Relaxed point defects in In6WO12 (R-3)

Each is one defect in a periodic cell, named by the atoms that it adds and removes. Nearby atoms may have rearranged, and its site needn't be the most stable one. Unless it was free, the lattice is the bulk crystal's, which may come from another functional.

One interstitial Mg atom (In24MgO48W4), loosely relaxed in r2SCAN:
77
Lattice="-4.7587 -8.2424 0 4.7587 -8.2424 0 0 -5.4949 11.9346" pbc="T T T"
W -0.001 -16.487 0.016
In 0.87 -13.037 0.204
In -2.208 -10.728 0.211
In 1.329 -9.214 0.204
O -1.13 -12.636 0.558
O 1.984 -11.146 0.559
O -0.865 -9.191 0.56
O 0.947 -15.177 1.046
O -4.103 -9.716 1.047
O 3.147 -8.065 1.039
O -0.95 -6.83 1.848
O 1.648 -5.666 1.873
O -0.667 -3.996 1.855
O 0.835 -12.789 2.449
O -1.97 -10.823 2.448
O 1.135 -9.369 2.445
W -0.004 -5.498 2.708
In -1.354 -12.754 2.82
In 2.195 -11.284 2.829
In -0.848 -8.944 2.821
In 1.339 -14.705 3.2
In -3.882 -10.297 3.2
In 2.535 -7.972 3.196
O 3.612 -9.918 3.538
O -2.731 -8.399 3.541
O -0.887 -14.658 3.553
O 0.657 -6.928 4.021
O -1.555 -5.35 4.013
O 0.915 -4.207 4.021
O -1.073 -12.229 4.997
O 1.646 -11.31 5.028
O -0.52 -9.431 4.985
O 1.071 -14.837 5.419
O -3.86 -9.994 5.416
O 2.787 -8.155 5.421
Mg 0.004 -5.494 5.353
In -0.967 -14.47 5.779
In 3.492 -10.103 5.771
In -2.51 -8.418 5.785
W -0.007 -10.994 6.052
In 2.241 -13.302 6.19
In -3.128 -11.77 6.183
In 0.876 -7.899 6.187
O -2.979 -13.899 6.411
O 4.027 -12.116 6.413
O -1.028 -6.933 6.417
O 0.408 -12.544 7.123
O -1.561 -10.553 7.108
O 1.106 -9.849 7.134
O -0.782 -17.9 7.87
O 1.628 -16.452 7.9
O -0.847 -15.112 7.88
O 2.715 -13.529 8.368
O -3.555 -12.06 8.36
O 0.856 -7.365 8.368
In -2.602 -14.015 8.713
In 3.93 -11.719 8.718
In -1.322 -7.216 8.716
W -0.005 -16.484 8.939
In 0.855 -13.03 9.226
In -2.199 -10.695 9.221
In 1.347 -9.226 9.231
O -1.165 -12.642 9.498
O 2.019 -11.167 9.509
O -0.852 -9.148 9.509
O 0.745 -17.899 10.016
O -1.582 -16.444 10.036
O 0.828 -15.128 10.02
O -3.167 -13.946 10.84
O 4.15 -12.25 10.842
O -0.978 -6.769 10.846
O 0.843 -12.778 11.417
O -1.971 -10.832 11.416
O 1.12 -9.364 11.425
In -1.397 -12.82 11.684
In 2.278 -11.288 11.695
In -0.889 -8.87 11.691

One interstitial Mg atom (In24MgO48W4, charge +1, atomic moments summing to 0.9 μB), loosely relaxed in r2SCAN:
77
Lattice="-4.7587 -8.2424 0 4.7587 -8.2424 0 0 -5.4949 11.9346" pbc="T T T"
W 0 -16.485 0.019
In 0.87 -13.037 0.2
In -2.208 -10.721 0.201
In 1.339 -9.212 0.2
O -1.127 -12.631 0.57
O 1.985 -11.146 0.573
O -0.859 -9.192 0.573
O 0.942 -15.182 1.066
O -4.106 -9.714 1.06
O 3.154 -8.069 1.061
O -0.937 -6.824 1.856
O 1.627 -5.65 1.863
O -0.676 -4.013 1.864
O 0.845 -12.794 2.463
O -1.984 -10.824 2.459
O 1.14 -9.359 2.463
W 0.001 -5.497 2.732
In -1.342 -12.748 2.828
In 2.19 -11.274 2.833
In -0.85 -8.956 2.831
In 1.343 -14.704 3.198
In -3.887 -10.298 3.194
In 2.541 -7.969 3.197
O -0.887 -14.66 3.546
O 3.62 -9.918 3.538
O -2.737 -8.391 3.535
O 0.669 -6.896 4.028
O -1.546 -5.373 4.025
O 0.886 -4.213 4.027
O -1.114 -12.259 5.007
O 1.676 -11.332 5.02
O -0.543 -9.375 5.003
O 1.073 -14.832 5.402
O -3.855 -9.998 5.399
O 2.784 -8.151 5.406
Mg 0.002 -5.493 5.389
In -0.97 -14.457 5.776
In 3.491 -10.105 5.769
In -2.505 -8.419 5.775
W -0.003 -10.991 6.042
In 2.249 -13.298 6.191
In -3.126 -11.781 6.19
In 0.87 -7.889 6.188
O -2.974 -13.904 6.415
O 4.022 -12.109 6.417
O -1.036 -6.943 6.417
O 0.452 -12.576 7.102
O -1.599 -10.586 7.098
O 1.113 -9.812 7.108
O -0.781 -17.9 7.856
O 1.618 -16.448 7.864
O -0.84 -15.106 7.862
O 2.73 -13.53 8.373
O -3.565 -12.081 8.369
O 0.841 -7.357 8.371
In -2.6 -14.03 8.719
In 3.936 -11.719 8.721
In -1.334 -7.216 8.72
W -0.001 -16.484 8.933
In 0.855 -13.027 9.211
In -2.196 -10.708 9.212
In 1.339 -9.227 9.218
O -1.168 -12.655 9.502
O 2.029 -11.164 9.504
O -0.861 -9.143 9.508
O 0.741 -17.897 10.003
O -1.592 -16.427 10.009
O 0.844 -15.137 10.006
O -3.17 -13.954 10.856
O 4.156 -12.252 10.856
O -0.984 -6.76 10.858
O 0.857 -12.782 11.41
O -1.98 -10.837 11.414
O 1.124 -9.356 11.417
In -1.385 -12.819 11.682
In 2.279 -11.279 11.686
In -0.89 -8.877 11.688

One interstitial Mg atom (In24MgO48W4, charge +2), relaxed in HSE06:
77
Lattice="-4.7587 -8.2424 0 4.7587 -8.2424 0 0 -5.4949 11.9346" pbc="T T T"
W 0 -16.485 0.021
In 0.869 -13.033 0.202
In -2.206 -10.721 0.201
In 1.337 -9.215 0.2
O -1.127 -12.631 0.562
O 1.988 -11.144 0.566
O -0.86 -9.193 0.565
O 0.913 -15.171 1.073
O -4.082 -9.695 1.068
O 3.158 -8.103 1.069
O -0.923 -6.825 1.862
O 1.617 -5.633 1.865
O -0.691 -4.027 1.872
O 0.851 -12.788 2.466
O -1.983 -10.828 2.464
O 1.133 -9.357 2.468
W 0.002 -5.498 2.743
In -1.33 -12.753 2.799
In 2.192 -11.261 2.801
In -0.861 -8.961 2.798
In 1.339 -14.694 3.192
In -3.878 -10.297 3.191
In 2.538 -7.978 3.191
O -0.907 -14.655 3.564
O 3.626 -9.936 3.56
O -2.72 -8.374 3.561
O 0.674 -6.893 4.034
O -1.549 -5.383 4.036
O 0.876 -4.209 4.034
O -1.057 -12.227 4.994
O 1.605 -11.29 4.999
O -0.539 -9.456 4.995
O 1.057 -14.784 5.408
O -3.811 -10.006 5.407
O 2.757 -8.178 5.408
Mg 0.001 -5.494 5.394
In -0.991 -14.496 5.767
In 3.533 -10.096 5.765
In -2.54 -8.376 5.765
W -0.001 -10.988 6.026
In 2.25 -13.295 6.2
In -3.122 -11.785 6.202
In 0.875 -7.885 6.206
O -2.95 -13.887 6.409
O 3.986 -12.096 6.407
O -1.033 -6.986 6.405
O 0.499 -12.474 7.12
O -1.534 -10.684 7.125
O 1.031 -9.814 7.124
O -0.779 -17.899 7.845
O 1.617 -16.453 7.846
O -0.835 -15.103 7.848
O 2.724 -13.539 8.357
O -3.57 -12.076 8.36
O 0.846 -7.356 8.362
In -2.592 -14.031 8.729
In 3.931 -11.715 8.728
In -1.341 -7.225 8.729
W -0.001 -16.485 8.934
In 0.869 -13.023 9.229
In -2.198 -10.724 9.233
In 1.326 -9.221 9.235
O -1.157 -12.662 9.503
O 2.031 -11.154 9.505
O -0.873 -9.151 9.509
O 0.738 -17.892 9.988
O -1.588 -16.423 9.99
O 0.848 -15.142 9.989
O -3.172 -13.927 10.861
O 4.135 -12.27 10.861
O -0.957 -6.771 10.86
O 0.869 -12.79 11.41
O -1.993 -10.843 11.415
O 1.125 -9.343 11.417
In -1.375 -12.817 11.681
In 2.273 -11.272 11.683
In -0.892 -8.887 11.686

One interstitial Mg atom (In24MgO48W4, charge +1, atomic moments summing to 1 μB), loosely relaxed in HSE06:
77
Lattice="-4.7587 -8.2424 0 4.7587 -8.2424 0 0 -5.4949 11.9346" pbc="T T T"
W -0.001 -16.485 0.018
In 0.872 -13.028 0.195
In -2.205 -10.724 0.203
In 1.339 -9.205 0.197
O -1.126 -12.638 0.567
O 1.989 -11.135 0.561
O -0.857 -9.194 0.575
O 0.923 -15.174 1.061
O -4.095 -9.696 1.069
O 3.159 -8.088 1.066
O -0.921 -6.825 1.86
O 1.608 -5.61 1.851
O -0.696 -4.02 1.867
O 0.86 -12.79 2.45
O -1.988 -10.827 2.454
O 1.148 -9.349 2.466
W 0.002 -5.498 2.745
In -1.325 -12.748 2.819
In 2.204 -11.27 2.802
In -0.849 -8.973 2.836
In 1.337 -14.702 3.192
In -3.88 -10.292 3.202
In 2.557 -7.98 3.21
O -0.884 -14.663 3.532
O -2.733 -8.388 3.531
O 3.622 -9.939 3.573
O 0.687 -6.855 4.023
O -1.558 -5.383 4.026
O 0.847 -4.191 4.031
O -1.136 -12.29 4.979
O 1.592 -11.314 4.983
O -0.529 -9.33 5.021
O 1.077 -14.837 5.386
O -3.816 -10.003 5.416
O 2.792 -8.13 5.403
Mg -0.013 -5.477 5.4
In -0.956 -14.415 5.787
In 3.507 -10.07 5.793
In -2.495 -8.396 5.76
W 0.012 -11.002 6.023
In 2.233 -13.324 6.214
In -3.088 -11.787 6.168
In 0.87 -7.893 6.192
O -2.986 -13.897 6.425
O 3.957 -12.085 6.406
O -1.042 -6.929 6.425
O 0.413 -12.65 7.082
O -1.518 -10.658 7.121
O 1.139 -9.787 7.109
O -0.749 -17.91 7.862
O 1.623 -16.446 7.853
O -0.868 -15.144 7.863
O -3.569 -12.061 8.341
O 2.73 -13.532 8.381
O 0.833 -7.345 8.382
In -2.613 -14.017 8.714
In 3.929 -11.718 8.717
In -1.337 -7.22 8.727
W -0.001 -16.479 8.934
In 0.849 -13.012 9.196
In -2.203 -10.713 9.22
In 1.332 -9.227 9.202
O -1.177 -12.663 9.508
O 2.028 -11.162 9.505
O -0.871 -9.15 9.509
O 0.755 -17.888 10.002
O -1.574 -16.453 10.013
O 0.841 -15.131 9.991
O -3.173 -13.943 10.861
O 4.145 -12.268 10.853
O -0.97 -6.768 10.865
O 0.862 -12.784 11.401
O -1.985 -10.844 11.416
O 1.125 -9.341 11.406
In -1.377 -12.821 11.684
In 2.271 -11.268 11.676
In -0.89 -8.89 11.685

One interstitial Mg atom (In24MgO48W4), loosely relaxed in HSE06:
77
Lattice="-4.7587 -8.2424 0 4.7587 -8.2424 0 0 -5.4949 11.9346" pbc="T T T"
W -0.001 -16.486 0.024
In 0.874 -13.025 0.2
In -2.199 -10.737 0.207
In 1.319 -9.216 0.201
O -1.125 -12.64 0.553
O 1.986 -11.141 0.558
O -0.871 -9.192 0.557
O 0.92 -15.169 1.049
O -4.085 -9.697 1.048
O 3.155 -8.091 1.047
O -0.927 -6.839 1.84
O -0.684 -4.016 1.842
O 1.641 -5.638 1.858
O 0.841 -12.791 2.45
O -1.973 -10.834 2.445
O 1.128 -9.363 2.445
W -0.004 -5.497 2.7
In -1.345 -12.757 2.821
In 2.182 -11.276 2.837
In -0.852 -8.961 2.827
In 1.338 -14.706 3.208
In -3.881 -10.297 3.205
In 2.531 -7.976 3.206
O -0.892 -14.66 3.548
O 3.61 -9.924 3.534
O -2.729 -8.399 3.53
O 0.674 -6.901 4.004
O -1.538 -5.367 3.993
O 0.89 -4.21 4.004
O -1.083 -12.24 5.005
O -0.507 -9.412 4.991
O 1.672 -11.332 5.052
O 1.082 -14.835 5.411
O -3.86 -10.002 5.405
O 2.779 -8.155 5.417
Mg 0.007 -5.492 5.357
In -0.967 -14.477 5.779
In 3.499 -10.103 5.771
In -2.504 -8.419 5.782
W -0.009 -10.999 6.047
In 2.246 -13.291 6.203
In -3.124 -11.777 6.194
In 0.863 -7.901 6.197
O -2.964 -13.89 6.421
O 4.018 -12.108 6.426
O -1.027 -6.936 6.429
O 0.462 -12.556 7.118
O -1.581 -10.599 7.109
O 1.069 -9.801 7.133
O -0.779 -17.903 7.877
O 1.624 -16.44 7.908
O -0.855 -15.117 7.887
O 2.729 -13.53 8.391
O -3.567 -12.069 8.38
O 0.849 -7.346 8.392
In -2.606 -14.012 8.716
In 3.929 -11.724 8.723
In -1.319 -7.213 8.718
W -0.005 -16.483 8.936
In 0.858 -13.025 9.217
In -2.201 -10.701 9.217
In 1.34 -9.22 9.222
O -1.163 -12.648 9.498
O 2.022 -11.157 9.509
O -0.861 -9.148 9.511
O 0.751 -17.893 10.012
O -1.586 -16.448 10.03
O 0.818 -15.121 10.017
O -3.174 -13.913 10.845
O 4.125 -12.27 10.846
O -0.952 -6.775 10.848
O 0.86 -12.782 11.408
O -1.985 -10.842 11.41
O 1.12 -9.348 11.416
In -1.387 -12.821 11.67
In 2.277 -11.278 11.679
In -0.895 -8.877 11.677

One interstitial Cl atom (ClIn24O48W4, charge -1), loosely relaxed in r2SCAN:
77
Lattice="-4.7587 -8.2424 0 4.7587 -8.2424 0 0 -5.4949 11.9346" pbc="T T T"
In 0.777 -12.919 0.15
In -2.079 -10.769 0.152
In 1.224 -9.244 0.234
O -1.259 -12.833 0.625
O -1.039 -8.995 0.627
O 2.207 -11.086 0.656
O 0.858 -15.137 0.998
O -4.002 -9.684 0.982
O 3.117 -8.16 0.954
O -1.138 -6.651 1.904
O -0.426 -4.005 1.866
O 1.551 -5.954 1.953
O 0.79 -12.773 2.369
O -1.943 -10.862 2.38
O 1.067 -9.318 2.42
In 2.215 -11.331 2.741
In -1.393 -12.813 2.809
In -0.93 -8.884 2.781
W -0.025 -5.521 2.932
In 2.519 -7.93 3.028
In 1.347 -14.695 3.095
In -3.86 -10.345 3.053
O 3.64 -9.898 3.315
O -0.845 -14.71 3.509
O -2.832 -8.402 3.499
O -1.712 -5.124 3.964
O 1.009 -4.234 3.991
O 0.407 -6.957 4.09
O 1.508 -11.046 4.79
O -0.762 -9.551 4.835
O -0.998 -12.359 4.905
O 2.668 -8.144 5.22
O -3.938 -10.095 5.302
O 1.121 -14.893 5.4
In 3.401 -10.139 5.388
In -0.853 -14.507 5.769
In -2.621 -8.591 5.805
W -0.06 -10.978 5.902
In 2.552 -13.49 6.101
In -3.4 -12.037 6.087
In 0.82 -7.593 6.131
O 3.889 -11.915 6.418
O -2.724 -14.006 6.484
O -1.212 -7.203 6.484
O 0.675 -12.422 6.911
O -1.719 -10.812 6.916
O 0.735 -9.69 7.015
Cl -1.233 -17.506 7.674
O 1.553 -16.739 8.051
O -0.441 -14.838 8.106
O 2.772 -13.54 8.275
O -3.632 -12.204 8.27
O 0.781 -7.291 8.32
In -2.5 -14.077 8.738
In 3.914 -11.766 8.745
In -1.395 -7.256 8.727
In 0.819 -12.998 9.024
In -2.32 -10.681 9.029
In 1.232 -9.202 9.145
W 0.125 -16.316 9.397
O -1.171 -12.512 9.431
O 1.969 -11.149 9.421
O -0.898 -9.209 9.468
O 0.388 -18.237 9.746
O -1.787 -16.079 9.858
O 1.379 -15.018 9.927
O -3.189 -13.709 10.776
O 3.953 -12.379 10.805
O -0.737 -6.878 10.786
O 0.068 -16.445 11.303
O 0.738 -12.82 11.333
O -2.116 -10.725 11.316
O 1.188 -9.38 11.347
In -1.446 -12.658 11.668
In 2.165 -11.382 11.677
In -0.808 -8.933 11.689
W 0.014 -5.515 11.874

One interstitial Cl atom (ClIn24O48W4, charge +1), loosely relaxed in r2SCAN:
77
Lattice="-4.7587 -8.2424 0 4.7587 -8.2424 0 0 -5.4949 11.9346" pbc="T T T"
In 0.867 -13.051 0.227
In 1.37 -9.217 0.185
In -2.287 -10.737 0.316
O 1.986 -11.161 0.531
O -0.875 -9.2 0.517
O -1.136 -12.625 0.567
O 0.935 -15.175 1.069
O -4.099 -9.696 1.073
O 3.167 -8.056 1.05
O -0.882 -6.794 1.861
O 1.638 -5.646 1.893
O -0.647 -3.998 1.944
O 0.87 -12.78 2.444
O 1.181 -9.359 2.379
O -1.984 -10.814 2.476
In -0.819 -8.913 2.693
In -1.327 -12.757 2.786
In 2.251 -11.267 2.755
W 0.061 -5.514 2.956
In 1.373 -14.709 3.15
In -3.914 -10.315 3.162
In 2.55 -7.963 3.158
O -0.875 -14.671 3.509
O 3.613 -9.868 3.562
O -2.679 -8.383 3.571
O 0.731 -6.957 4.019
O -1.536 -5.42 4.011
O 0.96 -4.204 4.023
O -0.325 -9.568 4.755
O -1.014 -12.233 4.943
O 1.711 -11.323 4.939
O 1.018 -14.321 5.251
O -3.838 -10.071 5.343
O 2.821 -8.062 5.428
In -2.092 -8.924 5.616
In -1.008 -14.343 5.715
In 3.543 -9.962 5.782
W 0.177 -11.087 5.96
In 2.758 -13.475 6.086
In -3.343 -11.932 6.133
In 0.936 -7.599 6.175
O -2.847 -13.89 6.535
O 3.966 -11.879 6.521
O -1.045 -7.218 6.479
Cl 1.142 -15.68 6.699
O -1.606 -10.648 6.922
O 0.972 -9.714 7.025
O 0.559 -12.428 7.134
O -0.95 -17.767 7.932
O 1.575 -16.729 8.092
O -0.9 -15.052 8.055
O 2.78 -13.572 8.33
O -3.61 -12.038 8.388
O 0.869 -7.33 8.435
In 3.896 -11.667 8.743
In -2.616 -13.95 8.774
In -1.297 -7.243 8.767
In -2.212 -10.678 9.115
W -0.225 -16.487 9.164
In 0.876 -13.062 9.189
In 1.256 -9.264 9.173
O -1.134 -12.579 9.488
O 1.995 -11.164 9.498
O -0.879 -9.166 9.515
O 0.851 -15.15 10.013
O 0.591 -17.929 10.071
O -1.719 -16.406 10.181
O -3.173 -13.88 10.868
O 4.101 -12.268 10.855
O -0.965 -6.793 10.887
O 0.877 -12.81 11.38
O -2.019 -10.829 11.365
O 1.103 -9.392 11.412
In -1.338 -12.763 11.702
In 2.235 -11.277 11.737
In -0.883 -8.959 11.752
W -0.008 -21.962 11.928

One interstitial Cl atom (ClIn24O48W4, charge +3), loosely relaxed in r2SCAN:
77
Lattice="-4.7587 -8.2424 0 4.7587 -8.2424 0 0 -5.4949 11.9346" pbc="T T T"
W 4.712 -8.235 0.053
In -2.286 -10.652 0.229
In 1.377 -9.237 0.188
In 0.927 -13.108 0.318
O -1.106 -12.588 0.521
O 1.993 -11.19 0.52
O -0.833 -9.215 0.51
O 0.942 -15.198 1.098
O -4.168 -9.728 1.092
O 3.149 -8.045 1.092
O -0.871 -6.83 1.9
O 1.612 -5.572 1.884
O -0.679 -4.032 1.934
O -2.015 -10.787 2.443
O 1.166 -9.386 2.389
O 0.882 -12.802 2.477
In -1.303 -12.71 2.697
In -0.833 -8.933 2.722
In 2.251 -11.268 2.753
W 0.056 -5.499 2.948
In 1.383 -14.735 3.183
In -3.924 -10.314 3.193
In 2.536 -7.999 3.172
O -0.867 -14.658 3.442
O 3.604 -9.884 3.585
O -2.708 -8.4 3.626
O 0.766 -6.907 4.042
O -1.594 -5.465 4.014
O 0.878 -4.19 4.085
O -0.311 -9.496 4.819
O -0.982 -12.193 4.878
O 1.726 -11.377 4.948
O 0.92 -14.329 5.45
O -3.885 -10.04 5.412
O 2.768 -8.044 5.403
In -1.194 -14.279 5.492
In -2.15 -8.98 5.664
In 3.489 -9.935 5.799
In 2.779 -13.385 6.047
W 0.19 -11.093 5.953
In 0.812 -7.628 6.118
In -3.394 -11.926 6.195
O -1.247 -7.236 6.458
O -2.843 -13.894 6.63
O 3.967 -11.832 6.575
Cl 1.097 -15.464 6.845
O -1.602 -10.696 6.921
O 1.027 -9.687 6.992
O 0.579 -12.336 7.192
O -0.351 -15.175 7.523
O -0.888 -17.761 7.949
O 1.627 -16.751 8.115
O 2.799 -13.566 8.321
O 0.775 -7.315 8.35
O -3.596 -12.015 8.458
In 3.898 -11.712 8.779
In -1.337 -7.251 8.821
In -2.74 -13.988 8.862
In -2.027 -10.812 9.092
In 1.289 -9.229 9.116
W -0.076 -16.645 9.22
In 0.934 -13.034 9.221
O -1.128 -12.773 9.453
O 2.018 -11.131 9.507
O -0.844 -9.198 9.508
O -1.718 -16.101 9.87
O 0.849 -15.16 9.947
O 0.497 -17.983 10.212
O -3.174 -13.949 10.944
O 4.098 -12.304 10.877
O -1.018 -6.801 10.909
O -1.989 -10.869 11.322
O 1.165 -9.308 11.345
O 0.899 -12.808 11.382
In -1.326 -12.798 11.723
In 2.239 -11.237 11.73
In -0.852 -8.949 11.745

One interstitial Cl atom (ClIn24O48W4, atomic moments summing to 0.9 μB), loosely relaxed in r2SCAN:
77
Lattice="-4.7587 -8.2424 0 4.7587 -8.2424 0 0 -5.4949 11.9346" pbc="T T T"
In 0.748 -13.003 0.121
In -2.151 -10.757 0.22
In 1.211 -9.185 0.248
O 2.074 -11.103 0.546
O -1.263 -12.798 0.611
O -1.041 -9.009 0.637
O 3.101 -8.139 0.942
O 0.874 -15.16 1.01
O -4.024 -9.682 1.01
O -1.125 -6.666 1.899
O 1.541 -5.891 1.944
O -0.556 -4.005 1.853
O 0.797 -12.784 2.352
O -1.958 -10.855 2.41
O 1.074 -9.319 2.414
In 2.194 -11.318 2.694
In -1.391 -12.806 2.802
In -0.923 -8.877 2.793
W -0.049 -5.511 2.941
In 2.514 -7.92 3.035
In 1.352 -14.69 3.108
In -3.873 -10.32 3.085
O 3.616 -9.898 3.306
O -0.844 -14.705 3.499
O -2.824 -8.395 3.509
O -1.707 -5.166 3.985
O 0.962 -4.211 3.977
O 0.422 -6.957 4.067
O 1.499 -11.066 4.778
O -0.742 -9.535 4.845
O -1.019 -12.352 4.905
O 2.675 -8.145 5.222
O -3.948 -10.083 5.311
O 1.12 -14.891 5.415
In 3.393 -10.149 5.387
In -0.862 -14.502 5.739
In -2.597 -8.584 5.779
W -0.052 -10.985 5.898
In 2.553 -13.492 6.114
In -3.4 -12.031 6.078
In 0.835 -7.606 6.124
O 3.888 -11.918 6.426
O -2.726 -14.007 6.483
O -1.181 -7.196 6.508
O 0.668 -12.431 6.921
O -1.726 -10.81 6.911
O 0.73 -9.704 7.026
Cl -1.261 -17.53 7.69
O 1.547 -16.689 7.97
O -0.46 -14.862 8.116
O 2.777 -13.538 8.297
O -3.631 -12.21 8.274
O 0.859 -7.324 8.356
In -2.503 -14.049 8.728
In 3.924 -11.753 8.747
In -1.33 -7.234 8.727
In 0.837 -12.974 9.032
In -2.287 -10.713 9.022
In 1.224 -9.239 9.16
W 0.22 -16.293 9.295
O -1.158 -12.535 9.43
O 1.986 -11.156 9.45
O -0.918 -9.197 9.455
O 0.472 -18.196 9.726
O 1.44 -15.055 9.945
O -1.656 -16.166 9.953
O -3.179 -13.753 10.783
O 4.004 -12.333 10.823
O -0.736 -6.879 10.799
O 0.04 -16.413 11.285
O 0.734 -12.809 11.316
O -2.119 -10.752 11.306
O 1.156 -9.366 11.352
In -1.452 -12.673 11.683
In 2.163 -11.372 11.696
In -0.857 -8.948 11.68
W 0.016 -5.518 11.879

One interstitial Cl atom (ClIn24O48W4, charge +2, atomic moments summing to 0.9 μB), loosely relaxed in r2SCAN:
77
Lattice="-4.7587 -8.2424 0 4.7587 -8.2424 0 0 -5.4949 11.9346" pbc="T T T"
W 4.751 -8.249 0.003
In 1.352 -9.223 0.202
In 0.892 -13.094 0.267
In -2.274 -10.727 0.297
O -1.121 -12.614 0.541
O 1.989 -11.172 0.519
O -0.87 -9.208 0.523
O 3.155 -8.07 1.045
O 0.957 -15.189 1.074
O -4.099 -9.696 1.089
O -0.905 -6.809 1.897
O 1.618 -5.607 1.889
O -0.666 -4.022 1.925
O 1.171 -9.371 2.394
O 0.887 -12.792 2.454
O -1.988 -10.813 2.481
In -1.294 -12.746 2.744
In 2.258 -11.262 2.742
In -0.826 -8.915 2.722
W 0.057 -5.496 2.957
In 2.559 -7.976 3.145
In 1.403 -14.721 3.153
In -3.905 -10.294 3.187
O -0.859 -14.67 3.475
O 3.618 -9.871 3.567
O -2.694 -8.395 3.62
O 0.757 -6.933 4.017
O -1.559 -5.446 4.029
O 0.891 -4.181 4.06
O -0.328 -9.513 4.802
O -0.986 -12.222 4.906
O 1.71 -11.327 4.917
O 0.975 -14.337 5.337
O -3.867 -10.042 5.394
O 2.803 -8.044 5.411
In -1.101 -14.311 5.614
In -2.125 -8.949 5.675
In 3.5 -9.944 5.787
W 0.184 -11.087 5.943
In 2.759 -13.437 6.082
In 0.873 -7.629 6.128
In -3.388 -11.92 6.169
O -2.894 -13.894 6.54
O -1.132 -7.226 6.477
O 3.94 -11.839 6.564
Cl 1.076 -15.574 6.745
O -1.606 -10.71 6.931
O 1.005 -9.698 6.999
O 0.624 -12.367 7.144
O -0.945 -17.688 7.928
O -0.708 -14.927 7.977
O 1.601 -16.758 8.057
O 2.789 -13.587 8.327
O -3.618 -12.033 8.413
O 0.854 -7.335 8.388
In -2.643 -13.976 8.77
In 3.888 -11.71 8.777
In -1.323 -7.263 8.784
In -2.133 -10.748 9.1
In 1.274 -9.26 9.138
W -0.139 -16.572 9.205
In 0.873 -13.101 9.175
O -1.144 -12.663 9.482
O 1.999 -11.164 9.49
O -0.867 -9.186 9.501
O 0.934 -15.199 9.996
O 0.559 -17.97 10.115
O -1.695 -16.254 10.091
O -3.184 -13.87 10.866
O 4.086 -12.272 10.881
O -0.925 -6.815 10.882
O -2.005 -10.842 11.337
O 0.863 -12.818 11.368
O 1.137 -9.363 11.375
In -1.354 -12.778 11.729
In 2.23 -11.281 11.728
In -0.869 -8.966 11.737

One interstitial Cl atom (ClIn24O48W4, charge +3), loosely relaxed in HSE06:
77
Lattice="-4.7587 -8.2424 0 4.7587 -8.2424 0 0 -5.4949 11.9346" pbc="T T T"
W 4.708 -8.238 0.049
In -2.282 -10.659 0.235
In 1.357 -9.237 0.196
In 0.932 -13.106 0.326
O -1.104 -12.592 0.526
O 1.999 -11.182 0.52
O -0.849 -9.21 0.516
O 0.92 -15.188 1.098
O -4.138 -9.71 1.09
O 3.148 -8.075 1.09
O -0.861 -6.838 1.909
O 1.609 -5.559 1.88
O -0.693 -4.045 1.93
O -2.016 -10.794 2.443
O 1.163 -9.384 2.39
O 0.894 -12.803 2.48
In -1.288 -12.708 2.696
In 2.254 -11.265 2.747
In -0.836 -8.937 2.724
W 0.062 -5.498 2.944
In 1.385 -14.738 3.184
In -3.918 -10.304 3.19
In 2.542 -8.006 3.171
O -0.872 -14.656 3.44
O 3.607 -9.89 3.583
O -2.703 -8.399 3.629
O 0.783 -6.897 4.038
O -1.594 -5.484 4.01
O 0.86 -4.186 4.08
O -0.322 -9.513 4.813
O -0.971 -12.201 4.886
O 1.719 -11.37 4.946
O -3.878 -10.043 5.402
O 2.767 -8.051 5.402
O 0.917 -14.36 5.491
In -1.197 -14.281 5.488
In -2.144 -8.983 5.67
In 3.508 -9.933 5.794
In 2.793 -13.409 6.039
W 0.194 -11.095 5.952
In 0.82 -7.629 6.117
In -3.403 -11.927 6.195
O -1.231 -7.243 6.456
O -2.836 -13.886 6.632
O 3.953 -11.838 6.57
Cl 1.099 -15.469 6.851
O -1.613 -10.706 6.917
O 1 -9.676 6.99
O 0.57 -12.312 7.205
O -0.313 -15.184 7.499
O -0.865 -17.755 7.942
O 1.617 -16.709 8.12
O 2.782 -13.575 8.314
O 0.784 -7.311 8.35
O -3.609 -12.003 8.456
In 3.885 -11.724 8.773
In -1.326 -7.252 8.813
In -2.756 -13.97 8.866
In -2.016 -10.822 9.085
In 1.282 -9.224 9.116
W -0.075 -16.648 9.226
In 0.932 -13.029 9.229
O -1.129 -12.772 9.456
O 2.021 -11.124 9.508
O -0.848 -9.201 9.505
O -1.715 -16.113 9.868
O 0.823 -15.15 9.95
O 0.484 -17.97 10.232
O -3.182 -13.906 10.943
O 4.074 -12.319 10.877
O -0.983 -6.813 10.903
O -1.993 -10.868 11.32
O 1.164 -9.303 11.347
O 0.903 -12.803 11.388
In -1.323 -12.791 11.727
In 2.238 -11.227 11.726
In -0.857 -8.959 11.736
